Relaxed structures from a DFT study of W at the Σ11 (113)[1-10] symmetric tilt grain boundary in bcc Mo

They can include metastable forms and reference structures, such as a clean host or a free molecule. Learned potentials proposed many of the starting structures, and made any amorphous part.

A bicrystal and its third vector (Mo167W), relaxed in r2SCAN:
168
Lattice="6.6838 7.3892 -0.0005 -6.6838 7.3892 -0.0004 -0.0001 -0.0016 27.1563" pbc="T T T"
Mo -1.113 4.394 0.203
Mo 3.343 4.394 0.204
Mo -5.569 7.183 0.161
Mo -1.113 7.183 0.161
Mo 3.343 7.183 0.162
Mo 1.115 11.783 0.203
Mo -1.113 1.755 0.396
Mo -3.341 9.144 0.395
Mo 1.115 9.144 0.396
Mo -3.341 6.427 1.467
Mo 1.115 6.428 1.466
Mo 5.571 6.427 1.467
Mo -3.341 3.716 1.671
Mo 1.115 3.716 1.671
Mo -1.113 11.105 1.671
Mo -5.569 8.519 2.29
Mo -1.113 8.519 2.291
Mo 3.343 8.519 2.291
Mo -1.113 5.721 2.752
Mo 3.343 5.721 2.752
Mo 1.115 13.11 2.751
Mo -1.113 3.079 3.088
Mo -3.341 10.469 3.087
Mo 1.115 10.468 3.087
Mo -3.341 7.797 3.66
Mo 1.115 7.797 3.661
Mo 5.571 7.797 3.661
Mo -3.34 5.053 4.148
Mo 1.115 5.053 4.148
Mo -1.113 12.442 4.147
Mo 1.115 2.414 4.577
Mo -1.113 9.803 4.576
Mo 3.343 9.803 4.576
Mo -5.569 7.095 5.079
Mo -1.113 7.095 5.08
Mo 3.343 7.095 5.08
Mo -1.113 4.413 5.554
Mo 3.343 4.413 5.554
Mo 1.115 11.803 5.553
Mo -1.113 1.747 5.999
Mo -3.34 9.136 5.998
Mo 1.115 9.135 6
Mo -3.341 6.44 6.488
Mo 1.115 6.44 6.488
Mo 5.571 6.44 6.488
Mo -3.342 3.749 6.974
Mo 1.115 3.748 6.975
Mo -1.112 11.138 6.974
Mo -5.569 8.454 7.451
Mo -1.113 8.455 7.453
Mo 3.343 8.455 7.453
Mo -1.114 5.753 7.941
Mo 3.344 5.754 7.941
Mo 1.115 13.14 7.942
Mo -1.114 3.085 8.394
Mo -3.34 10.475 8.394
Mo 1.115 10.474 8.394
Mo -3.342 7.801 8.853
Mo 1.115 7.801 8.853
Mo 5.572 7.801 8.854
Mo -3.341 5.08 9.363
Mo 1.115 5.084 9.361
Mo -1.113 12.469 9.362
W 1.115 2.452 9.817
Mo -1.111 9.844 9.814
Mo 3.342 9.844 9.814
Mo -5.569 7.089 10.26
Mo -1.112 7.087 10.26
Mo 3.343 7.087 10.261
Mo -1.112 4.417 10.897
Mo 3.342 4.417 10.898
Mo 1.115 11.808 10.901
Mo -1.117 1.771 11.196
Mo -3.337 9.16 11.195
Mo 1.115 9.163 11.195
Mo -3.339 6.352 11.607
Mo 1.115 6.355 11.608
Mo 5.569 6.352 11.606
Mo -3.341 3.773 12.321
Mo 1.115 3.77 12.314
Mo -1.113 11.162 12.321
Mo -5.569 8.424 12.465
Mo -1.111 8.425 12.466
Mo 3.342 8.425 12.466
Mo -3.339 7.609 13.74
Mo 1.115 7.612 13.741
Mo 5.57 7.609 13.741
Mo -1.113 3.011 13.783
Mo -3.34 10.4 13.782
Mo 1.115 10.401 13.782
Mo -1.112 5.65 13.979
Mo 3.343 5.65 13.98
Mo 1.115 13.04 13.982
Mo -5.568 8.365 15.044
Mo -1.113 8.366 15.046
Mo 3.344 8.366 15.046
Mo 1.115 3.688 15.248
Mo -1.113 11.076 15.25
Mo 3.343 11.076 15.25
Mo -3.34 6.273 15.871
Mo 1.115 6.273 15.87
Mo 5.571 6.273 15.871
Mo -1.112 1.682 16.331
Mo -3.34 9.072 16.33
Mo 1.115 9.072 16.332
Mo -1.112 4.323 16.666
Mo 3.343 4.323 16.667
Mo 1.115 11.713 16.667
Mo -5.568 6.996 17.24
Mo -1.112 6.995 17.24
Mo 3.343 6.995 17.24
Mo 1.115 2.35 17.726
Mo -1.113 9.739 17.727
Mo 3.343 9.739 17.727
Mo -3.341 4.989 18.156
Mo 1.115 4.989 18.155
Mo -1.113 12.378 18.156
Mo -3.341 7.696 18.658
Mo 1.115 7.696 18.659
Mo 5.571 7.696 18.659
Mo -1.113 2.989 19.133
Mo -3.341 10.379 19.132
Mo 1.115 10.379 19.133
Mo -1.113 5.656 19.579
Mo 3.343 5.656 19.579
Mo 1.115 13.045 19.579
Mo -5.569 8.352 20.067
Mo -1.113 8.352 20.067
Mo 3.343 8.352 20.067
Mo 1.115 3.654 20.553
Mo -1.113 11.043 20.553
Mo 3.343 11.043 20.553
Mo -3.341 6.337 21.033
Mo 1.115 6.337 21.032
Mo 5.571 6.337 21.033
Mo -1.113 1.651 21.521
Mo -3.341 9.04 21.52
Mo 1.115 9.04 21.52
Mo -1.113 4.318 21.973
Mo 3.343 4.318 21.974
Mo 1.115 11.707 21.973
Mo -5.569 6.991 22.432
Mo -1.113 6.991 22.432
Mo 3.343 6.991 22.432
Mo 1.115 2.323 22.941
Mo -1.113 9.712 22.941
Mo 3.343 9.712 22.941
Mo -3.341 4.947 23.392
Mo 1.115 4.947 23.392
Mo -1.113 12.337 23.392
Mo -3.341 7.704 23.838
Mo 1.115 7.704 23.839
Mo 5.571 7.704 23.839
Mo -1.113 2.984 24.479
Mo -3.341 10.373 24.478
Mo 1.115 10.373 24.478
Mo -1.113 5.629 24.773
Mo 3.343 5.629 24.774
Mo 1.115 13.018 24.773
Mo -5.569 8.438 25.183
Mo -1.113 8.438 25.184
Mo 3.343 8.438 25.184
Mo 1.115 3.63 25.898
Mo -1.113 11.02 25.898
Mo 3.343 11.02 25.898
Mo -3.341 6.366 26.043
Mo 1.115 6.366 26.042
Mo 5.571 6.366 26.043

A bicrystal and its third vector (Mo55W), relaxed in r2SCAN:
56
Lattice="4.4559 0 -0.0001 -2.2279 7.3892 -0.0012 -0.0005 -0.0047 27.1638" pbc="T T T"
Mo -1.113 4.391 0.203
Mo -1.112 7.176 0.159
Mo 3.343 1.75 0.398
Mo 1.115 6.433 1.466
Mo 1.115 3.719 1.668
Mo 1.115 1.135 2.287
Mo -1.113 5.721 2.751
Mo 3.342 3.081 3.09
Mo 3.342 0.409 3.661
Mo 1.115 5.053 4.148
Mo 1.114 2.414 4.576
Mo -1.113 7.095 5.078
Mo -1.114 4.413 5.554
Mo 3.342 1.745 5.999
Mo 1.114 6.438 6.488
Mo 1.114 3.747 6.976
Mo 1.114 1.064 7.452
Mo -1.114 5.752 7.94
Mo 3.342 3.084 8.394
Mo 3.342 0.41 8.856
Mo 1.114 5.081 9.363
W 1.114 2.447 9.82
Mo -1.114 7.082 10.26
Mo -1.114 4.409 10.894
Mo 3.342 1.765 11.199
Mo 1.114 6.347 11.613
Mo 1.114 3.766 12.319
Mo 1.114 1.026 12.472
Mo 3.342 0.218 13.746
Mo 3.342 3.005 13.788
Mo -1.114 5.646 14.001
Mo 1.114 0.96 15.05
Mo 1.114 3.672 15.254
Mo 1.114 6.256 15.871
Mo 3.342 1.67 16.337
Mo -1.114 4.308 16.677
Mo -1.114 6.982 17.246
Mo 1.114 2.336 17.732
Mo 1.114 4.976 18.161
Mo 3.342 0.293 18.662
Mo 3.342 2.977 19.139
Mo -1.113 5.645 19.585
Mo 1.114 0.952 20.074
Mo 1.114 3.642 20.559
Mo 1.115 6.325 21.038
Mo 3.343 1.638 21.525
Mo -1.113 4.307 21.98
Mo -1.113 6.981 22.439
Mo 1.114 2.313 22.948
Mo 1.115 4.938 23.398
Mo 3.342 0.305 23.845
Mo 3.343 2.973 24.48
Mo -1.113 5.616 24.78
Mo 1.115 1.04 25.193
Mo 1.115 3.62 25.905
Mo 1.115 6.357 26.05
